Relaxed surfaces of CaCr4C4 (I4/m)

Miller indices refer to the conventional cell with roughly a = 7.7 Å, c = 3.3 Å. A slab's termination, or an adsorbate's site, needn't be the most stable one. Unless it was free, the lattice is the bulk crystal's, which may come from another functional.

A (100) slab (24 C, 6 Ca and 24 Cr atoms, net moment 25.5 μB), relaxed in r2SCAN:
54
Lattice="6.6095 0 0 0 7.666 0 0 0 26.519" pbc="T T F"
Ca 0.002 0.249 7.556
C 1.612 2.187 8.331
C 4.996 2.191 8.332
Cr 4.989 5.15 8.605
Cr 1.619 5.153 8.609
Cr 3.302 2.743 8.904
Cr 0.001 2.805 8.988
C 3.304 4.586 9.343
C 1.624 6.94 9.375
C 4.985 6.94 9.368
C 0 4.6 9.484
Cr 1.651 1.044 9.985
Cr 4.957 1.046 9.976
Cr 3.307 6.383 10.22
Cr 6.606 6.38 10.309
C 3.306 1.832 10.578
C 6.606 1.848 10.62
Ca 1.662 3.846 11.358
Ca 4.946 3.845 11.355
C 3.308 5.826 12.072
C 6.606 5.804 12.118
Cr 3.31 1.327 12.395
Cr 6.604 1.322 12.41
Cr 1.66 6.629 12.701
Cr 4.95 6.627 12.719
C 1.657 0.775 13.245
C 3.309 3.064 13.25
C 4.953 0.769 13.269
C 6.605 3.058 13.274
Cr 3.312 4.872 13.8
Cr 6.602 4.87 13.818
Cr 1.658 2.511 14.109
Cr 4.952 2.506 14.124
C 1.656 5.695 14.401
C 4.954 5.673 14.447
Ca 3.316 7.654 15.164
Ca 6.599 7.653 15.161
C 1.656 1.985 15.899
C 4.956 2.001 15.941
Cr 1.655 5.119 16.21
Cr 4.955 5.116 16.299
Cr 0.002 2.789 16.534
Cr 3.305 2.787 16.543
C 1.653 6.899 17.035
C 0.028 4.559 17.144
C 3.277 4.559 17.151
C 4.958 6.914 17.176
Cr 1.651 1.028 17.531
Cr 4.96 1.09 17.615
Cr 0.033 6.346 17.91
Cr 3.273 6.349 17.914
C 0.04 1.646 18.188
C 3.266 1.642 18.187
Ca 1.65 3.584 18.963

A (100) slab (12 C, 3 Ca and 12 Cr atoms, net moment 13.5 μB), relaxed in r2SCAN with the first 9 atoms held:
27
Lattice="3.3048 0 0 0 7.666 0 0 0 25.7474" pbc="T T F"
C 1.652 1.943 11.343
Cr 1.652 5.188 11.609
Cr 0 2.796 11.926
C 0 4.605 12.461
C 1.652 6.894 12.515
Cr 1.652 1.037 13.05
Cr 0 6.311 13.367
C 0 1.89 13.633
Ca 1.652 3.833 14.404
C 0 6.491 7.513
Cr 0 1.243 7.803
Cr 1.652 6.759 8.187
C 0 3.072 8.629
C 1.652 0.857 8.74
Cr 0 4.945 8.976
Cr 1.652 2.629 9.509
C 1.652 5.652 9.754
Ca 0 0.015 10.607
C 0 5.779 15.149
Cr 0 1.327 15.451
Cr 1.652 6.64 15.714
C 1.652 0.727 16.39
C 0 3.09 16.36
Cr 0 4.916 16.817
Cr 1.652 2.505 17.164
C 1.652 5.606 17.465
Ca 0 7.502 18.205

A (110) slab (16 C, 4 Ca and 16 Cr atoms, net moment 18 μB), relaxed in r2SCAN:
36
Lattice="5.6669 0 0 -1.9272 6.3223 0 0 0 25.8614" pbc="T T F"
Ca 0.149 0 7.638
C 3.333 0.959 8.344
C 2.459 4.251 8.4
Cr 2.145 2.401 8.791
Cr 1.222 5.542 9.011
C 0.419 1.843 9.39
C -0.529 5.034 9.493
Cr 4.318 1.351 9.917
Cr 3.404 4.462 9.976
Cr 0.066 3.444 10.429
Cr 0.993 0.335 10.488
C 2.854 6.068 10.881
C 3.906 2.905 10.976
Cr 2.33 2.429 11.911
Cr 1.323 5.594 11.879
C 0.871 3.707 12.127
C 1.808 0.564 12.179
Ca 5.178 1.584 12.928
Ca -1.438 4.739 12.933
C 2.868 2.615 13.734
C 1.932 5.759 13.683
Cr 2.417 0.728 13.983
Cr 1.41 3.893 13.951
C -0.166 3.417 14.885
C 0.885 0.254 14.98
Cr 3.674 2.878 15.433
Cr 2.746 5.987 15.373
Cr 0.336 1.86 15.885
Cr -0.578 4.971 15.944
C 4.269 1.289 16.368
C 3.321 4.479 16.471
Cr 2.518 0.781 16.85
Cr 1.595 3.921 17.07
C 1.28 2.071 17.461
C 0.406 5.363 17.518
Ca 5.518 0 18.224

A (130) slab (20 C, 5 Ca and 20 Cr atoms, net moment 22.2 μB), relaxed in r2SCAN:
45
Lattice="3.3048 0 0 1.6524 12.121 0 0 0 26.0294" pbc="T T F"
Cr 3.305 0.349 7.561
C 3.305 2.273 7.905
Cr 3.305 4.199 8.055
C 1.652 5.252 8.083
Ca 3.305 7.339 8.152
C 1.652 9.468 8.253
C 1.652 0.043 8.495
Cr 3.305 10.287 8.654
Cr 1.652 1.995 8.786
Cr 1.652 5.321 9.935
C 1.652 7.19 10.277
Cr 1.652 9.055 10.277
C 3.305 10.037 10.521
Ca 0 0.001 10.596
C 1.652 2.072 10.688
C 3.305 4.964 10.882
Cr 3.305 3.077 10.956
Cr 3.305 6.896 11.266
Cr 3.305 10.085 12.39
Cr 1.652 1.77 12.599
C 3.305 12.006 12.666
C 3.305 2.769 12.865
Ca 1.652 4.848 13.015
C 3.305 6.928 13.165
Cr 1.652 7.927 13.43
C 1.652 9.812 13.364
Cr 1.652 11.733 13.639
Cr 3.305 2.801 14.764
C 3.305 4.733 15.147
Cr 3.305 6.62 15.073
C 1.652 7.624 15.341
Ca 3.305 9.695 15.433
C 1.652 11.781 15.508
Cr 1.652 0.641 15.753
C 1.652 2.507 15.752
Cr 1.652 4.376 16.095
Cr 1.652 7.702 17.244
Cr 1.652 11.531 17.375
C 1.652 9.654 17.534
C 1.652 0.229 17.776
Ca 3.305 2.358 17.878
C 1.652 4.445 17.946
Cr 3.305 5.498 17.974
C 3.305 7.424 18.124
Cr 3.305 9.348 18.468

A (310) slab (20 C, 5 Ca and 20 Cr atoms, net moment 18.7 μB), relaxed in r2SCAN:
45
Lattice="3.3048 0 0 1.6524 12.121 0 0 0 26.8722" pbc="T T F"
C 1.652 12.084 7.678
C 1.652 8.212 7.985
Cr 1.652 10.11 8.348
Cr 3.305 12.038 8.416
Ca 1.652 5.291 8.531
Cr 3.305 2.051 8.719
Cr 3.305 8.142 8.845
C 3.305 10.263 9.367
C 1.652 1.385 9.538
C 3.305 3.652 9.914
C 3.305 6.576 9.928
Cr 1.652 2.869 10.766
Cr 1.652 7.124 10.854
Ca 0 0 11.011
Cr 3.305 5.104 11.148
Cr 3.305 9.41 11.204
C 1.652 8.628 11.941
C 1.652 5.597 12.043
C 1.652 1.689 12.371
C 3.305 10.833 12.554
Cr 3.305 2.195 13.206
Cr 1.652 10.021 13.257
Ca 3.305 7.273 13.436
Cr 1.652 4.524 13.615
Cr 1.652 0.229 13.666
C 3.305 3.712 14.318
C 3.305 0.735 14.501
C 1.652 8.949 14.829
C 1.652 5.917 14.931
Cr 3.305 5.135 15.668
Cr 3.305 9.442 15.724
Ca 1.652 2.425 15.861
Cr 1.652 7.422 16.019
Cr 1.652 11.676 16.106
C 3.305 7.969 16.944
C 3.305 10.893 16.959
C 3.305 1.039 17.335
C 3.305 4.282 17.506
Cr 3.305 6.403 18.027
Cr 1.652 0.373 18.154
Ca 1.652 9.255 18.341
Cr 3.305 2.507 18.456
Cr 1.652 4.435 18.524
C 1.652 6.333 18.887
C 1.652 2.461 19.195

A (120) slab (24 C, 6 Ca and 24 Cr atoms, net moment 29.3 μB), relaxed in r2SCAN with the first 23 atoms held:
54
Lattice="3.3048 0 0 0 17.1417 0 0 0 25.2666" pbc="T T F"
C 1.652 12.368 10.759
Ca 0 10.285 10.938
Cr 0 13.391 10.9
Cr 0 7.179 10.977
C 1.652 8.202 11.117
Cr 0 3.39 11.26
C 0 5.321 11.307
C 1.652 3.249 12.284
Cr 1.652 5.181 12.33
C 0 0.369 12.474
Cr 1.652 1.392 12.614
Cr 1.652 12.321 12.691
Ca 1.652 15.428 12.653
C 0 13.344 12.831
Cr 1.652 8.532 12.975
C 1.652 10.464 13.021
C 0 8.392 13.998
Cr 0 10.323 14.045
C 1.652 5.511 14.188
Cr 0 6.535 14.328
Cr 0 0.322 14.405
Ca 0 3.428 14.367
C 1.652 1.345 14.546
Ca 0 0.034 7.594
C 1.652 15.133 7.72
Cr 0 14.082 7.817
Cr 0 10.226 7.881
C 0 12.163 7.959
C 1.652 10.036 8.839
Cr 1.652 12.021 8.879
C 0 7.303 8.958
Ca 1.652 5.167 9.19
Cr 1.652 8.186 9.232
C 0 3.034 9.372
C 1.652 0.195 9.545
Cr 1.652 2.085 9.57
Cr 1.652 15.431 9.554
Cr 0 0.052 10.62
C 0 15.237 10.553
Cr 0 13.693 14.703
C 0 15.608 14.761
C 1.652 13.553 15.645
Cr 1.652 11.651 15.755
Cr 1.652 15.46 15.764
C 0 10.631 15.886
Cr 1.652 5.519 16.077
Ca 1.652 8.545 16.118
C 0 6.413 16.339
Cr 1.652 1.655 16.462
C 1.652 3.672 16.501
C 0 1.578 17.439
Cr 0 3.542 17.532
C 1.652 15.939 17.519
Cr 0 16.811 17.7
